Relaxed surfaces of PrOs2 (Fd-3m)

Miller indices refer to the conventional cell with roughly a = 7.7 Å. A slab's termination, or an adsorbate's site, needn't be the most stable one. Unless it was free, the lattice is the bulk crystal's, which may come from another functional.

A (111) slab (24 Os and 12 Pr atoms), relaxed in r2SCAN with the first 14 atoms held:
36
Lattice="5.4436 0 0 0 9.4287 0 0 0 28.8941" pbc="T T F"
Os 1.361 0.786 12.225
Os 4.083 5.5 12.225
Pr 4.083 2.357 12.78
Pr 1.361 7.071 12.78
Os 0 0 14.447
Os 2.722 0 14.447
Os 1.361 2.357 14.447
Os 0 4.714 14.447
Os 2.722 4.714 14.447
Os 4.083 7.071 14.447
Pr 4.083 2.357 16.114
Pr 1.361 7.071 16.114
Os 1.361 3.929 16.669
Os 4.083 8.643 16.669
Pr 1.361 4.113 8.179
Os 4.083 2.49 8.259
Pr 4.083 8.541 8.293
Os 0.128 1.523 9.869
Os 2.594 1.523 9.869
Os 4.083 4.285 9.899
Os 0.104 6.344 9.909
Os 2.618 6.344 9.909
Os 1.361 8.66 9.941
Pr 4.083 8.646 11.641
Pr 1.361 3.93 11.661
Pr 1.361 0.784 17.233
Pr 4.083 5.497 17.253
Os 4.083 0.429 18.995
Os 0.128 3.191 19.025
Os 2.594 3.191 19.025
Os 1.361 5.483 18.953
Os 0.104 7.799 18.985
Os 2.618 7.799 18.985
Os 4.083 2.224 20.635
Pr 4.083 5.602 20.601
Pr 1.361 0.601 20.715

A (111) slab (12 Os and 6 Pr atoms), relaxed in r2SCAN with the first 8 atoms held:
18
Lattice="5.4436 0 0 -2.7218 4.7143 0 0 0 28.3386" pbc="T T F"
Pr -1.361 3.929 11.669
Os 4.083 0.786 12.225
Pr 1.361 2.357 12.78
Os 0 0 14.447
Os 2.722 0 14.447
Os -1.361 2.357 14.447
Pr 1.361 2.357 16.114
Os -1.361 3.929 16.669
Os 1.361 2.357 8.155
Pr -1.361 3.929 8.178
Os -0.098 1.515 9.897
Os 2.82 1.515 9.897
Os 1.361 4.042 9.897
Pr 4.083 0.786 17.212
Os 1.361 0.806 18.931
Os 0.018 3.133 18.931
Os 2.704 3.133 18.931
Pr 4.083 0.786 20.531

A (100) slab (32 Os and 16 Pr atoms), relaxed in r2SCAN with the first 20 atoms held:
48
Lattice="5.4436 0 0 0 10.8873 0 0 0 30.9569" pbc="T T F"
Pr 0 1.361 12.592
Pr 0 6.805 12.592
Os 2.722 0 13.554
Os 2.722 2.722 13.554
Os 2.722 5.444 13.554
Os 2.722 8.165 13.554
Pr 0 4.083 14.516
Pr 0 9.526 14.516
Os 1.361 1.361 15.478
Os 4.083 1.361 15.478
Os 1.361 6.805 15.478
Os 4.083 6.805 15.478
Pr 2.722 4.083 16.441
Pr 2.722 9.526 16.441
Os 0 0 17.403
Os 0 2.722 17.403
Os 0 5.444 17.403
Os 0 8.165 17.403
Pr 2.722 1.361 18.365
Pr 2.722 6.805 18.365
Os 1.292 6.805 8.231
Os 4.152 6.805 8.231
Pr 2.722 4.037 8.405
Pr 2.722 9.572 8.405
Os 0 0.128 9.691
Os 0 2.593 9.691
Os 0 5.064 9.655
Os 0 8.545 9.655
Pr 2.722 1.361 10.617
Pr 2.722 6.805 10.7
Os 1.468 4.079 11.554
Os 3.976 4.079 11.554
Os 1.468 9.531 11.554
Os 3.976 9.531 11.554
Os 1.254 4.087 19.403
Os 4.19 4.087 19.403
Os 1.254 9.522 19.403
Os 4.19 9.522 19.403
Pr 0 1.361 20.257
Pr 0 6.805 20.34
Os 2.722 3.102 21.302
Os 2.722 5.572 21.266
Os 2.722 8.037 21.266
Os 2.722 10.508 21.302
Pr 0 4.129 22.552
Pr 0 9.48 22.552
Os 1.43 1.361 22.726
Os 4.013 1.361 22.726

A (331) slab (48 Os and 24 Pr atoms), relaxed in r2SCAN:
72
Lattice="10.8873 0 0 2.7218 11.8641 0 0 0 26.1569" pbc="T T F"
Os 4.082 3.759 7.963
Pr 4.082 7.759 7.992
Pr 9.524 7.882 7.978
Os 2.346 5.216 8.769
Os 5.824 5.212 8.758
Os 8.282 5.178 8.819
Os 10.774 5.171 8.828
Pr 1.265 2.373 8.989
Pr 6.907 2.377 9.004
Os 4.087 10.745 8.991
Os 9.526 10.781 9.037
Pr 4.085 0.229 9.351
Pr 9.528 0.146 9.471
Os 6.809 7.297 9.621
Os 12.241 7.301 9.641
Os 9.538 3.488 10.336
Os 5.533 9.329 10.35
Os 4.081 3.384 10.353
Os 2.643 9.322 10.365
Os 8.091 9.346 10.393
Os 10.954 9.336 10.41
Pr 4.085 6.549 11.206
Os 4.086 11.759 11.246
Pr 9.528 6.632 11.275
Os 9.524 11.775 11.297
Pr 6.831 4.744 11.648
Pr 1.338 4.737 11.657
Os 10.817 1.85 11.937
Os 2.723 1.907 11.861
Os 5.436 1.922 11.873
Os 8.25 1.868 11.943
Os 6.783 7.876 12.332
Os 12.278 7.853 12.345
Pr 6.8 10.962 12.777
Pr 12.25 10.915 12.854
Os 9.515 4.037 13.083
Os 4.094 4.081 13.074
Pr 4.081 9.067 13.302
Pr 9.531 9.02 13.38
Os 6.826 0.242 13.825
Os 1.331 0.264 13.812
Os 5.359 6.249 14.214
Os 2.792 6.268 14.22
Os 8.174 6.195 14.284
Os 10.886 6.211 14.296
Pr 1.384 3.381 14.499
Pr 6.778 3.374 14.509
Pr 4.081 1.485 14.882
Os 6.807 8.207 14.86
Os 12.245 8.223 14.911
Pr 9.524 1.568 14.951
Os 5.377 10.646 15.747
Os 4.071 4.63 15.82
Os 9.528 4.734 15.804
Os 8.24 10.636 15.764
Os 2.8 10.66 15.792
Os 10.798 10.652 15.807
Os 1.368 0.817 16.516
Os 6.8 0.82 16.535
Pr 4.081 7.972 16.686
Pr 9.524 7.889 16.806
Os 6.805 9.2 17.12
Pr 1.456 5.745 17.168
Pr 6.702 5.741 17.153
Os 12.243 9.237 17.165
Os 2.835 2.947 17.329
Os 5.327 2.94 17.338
Os 7.786 2.906 17.399
Os 11.263 2.901 17.388
Pr 4.085 0.236 18.179
Pr 9.527 0.359 18.165
Os 9.527 4.359 18.194

A (311) slab (40 Os and 20 Pr atoms), relaxed in r2SCAN with the first 18 atoms held:
60
Lattice="9.4287 0 0 3.1429 10.4238 0 0 0 27.1659" pbc="T T F"
Pr 0.786 1.185 11.552
Pr 2.357 6.396 11.552
Os 5.5 2.606 12.422
Os 7.071 7.818 12.422
Pr 10.214 4.027 13.293
Pr 11.786 9.239 13.293
Os 3.143 1.895 13.583
Os 7.857 1.895 13.583
Os 3.929 4.501 13.583
Os 4.714 7.107 13.583
Os 9.429 7.107 13.583
Os 5.5 9.713 13.583
Pr 7.071 4.975 13.873
Pr 8.643 10.187 13.873
Os 0.786 1.185 14.744
Os 2.357 6.396 14.744
Pr 5.5 2.606 15.614
Pr 7.071 7.818 15.614
Os 5.641 5.471 8.134
Pr 8.826 1.679 8.278
Pr 10.447 6.672 8.278
Pr 5.412 2.581 8.923
Pr 6.985 7.983 8.893
Os 3.22 4.787 9.034
Os 7.83 4.811 8.972
Os 3.959 7.237 9.102
Os 4.746 10.35 9.097
Os 2.29 2.366 9.174
Os 9.87 9.863 9.232
Os 12.079 9.148 9.811
Os 10.027 4.058 9.868
Pr 3.968 0.217 11.004
Pr 5.607 5.424 11.041
Os 7.857 3.212 11.125
Os 8.716 6.033 11.106
Os 9.363 8.389 11.145
Os 7.099 0.882 11.171
Os 3.286 3.275 11.311
Os 4.838 8.475 11.298
Os 3.02 0.528 15.868
Os 4.571 5.728 15.855
Os 7.923 0.613 16.021
Os 9.429 5.79 16.041
Os 10.187 8.12 15.994
Os 8.57 2.97 16.06
Pr 2.25 3.579 16.125
Pr 3.889 8.785 16.161
Os 7.259 4.944 17.298
Os 8.35 10.278 17.355
Os 10.559 9.563 17.934
Os 5.568 6.636 17.991
Os 3.899 1.765 18.064
Os 4.638 4.215 18.132
Os 6.254 9.076 18.069
Os 9.456 4.191 18.194
Pr 2.445 6.422 18.243
Pr 0.872 1.019 18.273
Pr 6.839 2.331 18.888
Pr 8.46 7.323 18.887
Os 2.216 3.532 19.031
